Relaxed structures: MnPt7Si2

In MnPt7Si2, every Mn atom was replaced by Fe or Co. Each began in the structure of MnPt7Si2, and the atoms and the lattice relaxed within its symmetry.

MnPt7Si2 (I4/mmm), spin-polarized, relaxed in LDA (Quantum ESPRESSO):
{"group": "I4/mmm", "cell": {"a": 3.9, "c": 19.308}, "sites": [["Mn", "2a", 0, 0, 0], ["Pt", "2b", 0, 0, 0.5], ["Pt", "4d", 0, 0.5, 0.25], ["Pt", "8g", 0, 0.5, 0.1008], ["Si", "4e", 0, 0, 0.3259]]}

MnPt7Si2 (I4/mmm), spin-polarized, relaxed in SCAN (VASP):
{"group": "I4/mmm", "cell": {"a": 3.902, "c": 19.423}, "sites": [["Mn", "2a", 0, 0, 0], ["Pt", "2b", 0, 0, 0.5], ["Pt", "4d", 0, 0.5, 0.25], ["Pt", "8g", 0, 0.5, 0.1022], ["Si", "4e", 0, 0, 0.3255]]}

CoPt7Si2 (I4/mmm), spin-polarized, relaxed in LDA (Quantum ESPRESSO):
{"group": "I4/mmm", "cell": {"a": 3.884, "c": 19.281}, "sites": [["Co", "2a", 0, 0, 0], ["Pt", "2b", 0, 0, 0.5], ["Pt", "4d", 0, 0.5, 0.25], ["Pt", "8g", 0, 0.5, 0.0997], ["Si", "4e", 0, 0, 0.3262]]}
